Relaxed surfaces of MnAl6 (Cmcm)

Miller indices refer to the conventional cell with roughly a = 7.5 Å, b = 6.4 Å, c = 8.8 Å. A slab's termination, or an adsorbate's site, needn't be the most stable one. Unless it was free, the lattice is the bulk crystal's, which may come from another functional.

A (111) slab (36 Al and 6 Mn atoms), relaxed in r2SCAN:
42
Lattice="4.9392 0 0 0.7576 10.0769 0 0 0 25.8563" pbc="T T F"
Al 4.088 7.275 7.232
Al 2.688 9.865 7.245
Al 2.653 2.934 7.463
Al 5.23 4.712 7.555
Mn 5.11 9.548 7.711
Al 0.258 1.883 7.818
Al 1.56 7.602 8.387
Al 2.757 5.376 8.625
Al 3.229 1.07 9.435
Mn 4.02 3.497 9.542
Al 4.063 8.342 9.847
Al 1.528 9.926 9.77
Al 1.51 3.159 10.081
Al 5.223 5.764 10.058
Al 3.105 5.006 11.43
Al 1.901 7.551 11.404
Al 1.919 0.793 11.841
Al 4.381 2.366 11.777
Mn 4.312 7.182 12.046
Al 5.159 9.621 12.162
Al 0.659 5.219 12.732
Al 2.008 3.116 13.124
Al 3.205 8.79 13.694
Mn 3.295 1.153 13.81
Al 0.748 7.542 14.015
Al 3.226 5.968 14.079
Al 4.502 3.329 14.426
Al 0.766 0.784 14.452
Al 2.383 2.57 15.798
Al 1.157 5.176 15.774
Al 4.301 10.069 16.009
Al 1.897 8.485 16.086
Mn 3.586 4.837 16.314
Al 4.378 7.264 16.422
Al 4.849 2.958 17.231
Al 1.108 0.732 17.469
Al 2.409 6.451 18.038
Mn 3.255 8.863 18.145
Al 2.377 3.622 18.301
Al 4.954 5.4 18.393
Al 3.518 1.059 18.624
Al 0.737 8.546 18.612

A (100) slab (36 Al and 6 Mn atoms), relaxed in r2SCAN:
42
Lattice="6.4271 0 0 0 8.816 0 0 0 24.5339" pbc="T T F"
Al 0.006 0.002 7.29
Al 4.604 2.204 7.326
Al 0.006 4.406 7.29
Al 1.825 6.612 7.32
Al 4.083 5.318 8.239
Al 4.083 7.906 8.239
Al 2.348 0.908 8.273
Al 2.348 3.5 8.273
Mn 0.282 2.204 8.56
Mn 6.146 6.612 8.555
Al 6.424 4.409 9.855
Al 6.424 8.815 9.855
Al 4.619 2.204 9.982
Al 1.808 6.612 9.977
Al 3.213 0.001 10.914
Al 1.414 2.204 10.865
Al 3.213 4.407 10.914
Al 5.006 6.612 10.858
Al 5.522 0.88 12.267
Mn 3.477 2.204 12.267
Al 5.522 3.528 12.267
Al 0.902 5.289 12.267
Mn 2.948 6.612 12.267
Al 0.902 7.935 12.267
Al 3.213 0.001 13.62
Al 3.213 4.407 13.62
Al 1.414 2.204 13.669
Al 5.006 6.612 13.676
Al 4.619 2.204 14.552
Al 1.808 6.612 14.556
Al 6.424 4.409 14.679
Al 6.424 8.815 14.679
Mn 0.282 2.204 15.974
Mn 6.146 6.612 15.979
Al 2.348 0.908 16.261
Al 2.348 3.5 16.261
Al 4.083 5.318 16.295
Al 4.083 7.906 16.295
Al 0.006 0.002 17.244
Al 4.604 2.204 17.207
Al 0.006 4.406 17.244
Al 1.825 6.612 17.214

A (110) slab (36 Al and 6 Mn atoms), relaxed in r2SCAN:
42
Lattice="4.9392 0 0 0 8.816 0 0 0 29.1918" pbc="T T F"
Al 0.407 6.612 7.387
Al 2.668 5.161 7.945
Al 2.668 8.063 7.945
Al 0.258 0.067 8.825
Al 0.258 4.341 8.825
Al 1.892 2.204 9.172
Mn 3.999 6.612 9.513
Mn 4.305 2.204 9.865
Al 1.508 6.612 10.155
Al 3.175 4.413 10.553
Al 3.175 8.811 10.553
Al 0.725 0.875 11.461
Al 0.725 3.533 11.461
Al 4.376 6.612 12.026
Al 3.26 2.204 12.282
Al 1.949 5.29 12.846
Al 1.949 7.934 12.846
Al 4.437 4.411 13.755
Al 4.437 8.813 13.755
Al 1.156 2.204 14.077
Mn 3.278 6.612 14.42
Mn 3.57 2.204 14.772
Al 0.754 6.612 15.115
Al 2.411 0.003 15.437
Al 2.411 4.405 15.437
Al 4.9 0.882 16.346
Al 4.9 3.526 16.346
Al 3.588 6.612 16.909
Al 2.473 2.204 17.166
Al 1.184 5.283 17.731
Al 1.184 7.941 17.731
Al 3.673 0.005 18.639
Al 3.673 4.403 18.639
Al 0.401 2.204 19.037
Mn 2.543 6.612 19.327
Mn 2.85 2.204 19.679
Al 0.017 6.612 20.02
Al 1.65 4.475 20.367
Al 1.65 8.749 20.367
Al 4.18 0.753 21.247
Al 4.18 3.655 21.247
Al 1.502 2.204 21.805

A (221) slab (60 Al and 10 Mn atoms), relaxed in r2SCAN:
70
Lattice="4.9392 0 0 0.7576 18.2951 0 0 0 27.4754" pbc="T T F"
Al 0.428 5.647 7.374
Al 2.705 4.109 7.533
Al 1.927 0.901 8.071
Al 0.3 3.074 8.16
Al 2.699 6.888 8.226
Mn 4.347 0.743 8.602
Al 4.072 16.719 8.663
Mn 4.023 5.11 9.437
Al 5.244 7.494 9.36
Al 5.221 14.32 9.559
Al 1.542 17.293 9.706
Al 3.201 2.71 9.862
Al 2.623 12.529 9.909
Al 1.532 4.947 10.039
Al 1.889 9.516 10.292
Al 2.742 15.188 10.445
Al 0.757 1.58 10.522
Al 5.157 11.644 10.496
Al 3.14 7.008 10.935
Mn 4.308 9.281 10.935
Al 3.298 0.086 10.951
Mn 4.015 13.599 11.778
Al 5.211 15.916 11.752
Al 4.4 4.508 11.875
Al 0.681 7.524 12.109
Al 1.94 3.004 12.282
Al 3.239 11.207 12.281
Al 1.505 13.374 12.396
Al 1.891 17.955 12.646
Al 0.772 10.089 12.824
Al 4.429 1.867 12.928
Al 2.023 5.567 13.007
Al 3.252 8.57 13.261
Al 3.087 15.496 13.261
Mn 4.301 17.766 13.354
Mn 3.305 3.818 14.122
Al 4.519 6.089 14.214
Al 4.354 13.014 14.215
Al 2.42 1.422 14.546
Al 5.584 16.017 14.468
Al 1.894 11.494 14.653
Al 0.777 3.629 14.829
Al 1.161 8.211 15.08
Al 4.909 0.285 15.193
Al 4.366 10.377 15.195
Al 1.986 14.06 15.365
Al 3.207 17.076 15.6
Al 2.395 5.668 15.723
Mn 3.591 7.985 15.698
Al 3.552 3.204 16.524
Mn 3.297 12.303 16.54
Al 4.466 14.576 16.54
Al 1.154 1.709 16.953
Al 4.864 6.395 17.029
Al 2.449 9.94 16.981
Al 0.777 12.068 17.184
Al 1.136 16.637 17.436
Al 3.648 0.579 17.614
Al 4.983 9.054 17.567
Al 1.126 4.292 17.77
Al 2.384 7.263 17.917
Mn 3.584 16.474 18.038
Al 2.363 14.091 18.114
Al 3.536 4.865 18.812
Mn 2.503 2.546 18.873
Al 4.908 14.695 19.248
Al 1.61 0.215 19.315
Al 4.923 2.388 19.405
Al 4.902 17.475 19.942
Al 2.239 15.937 20.101
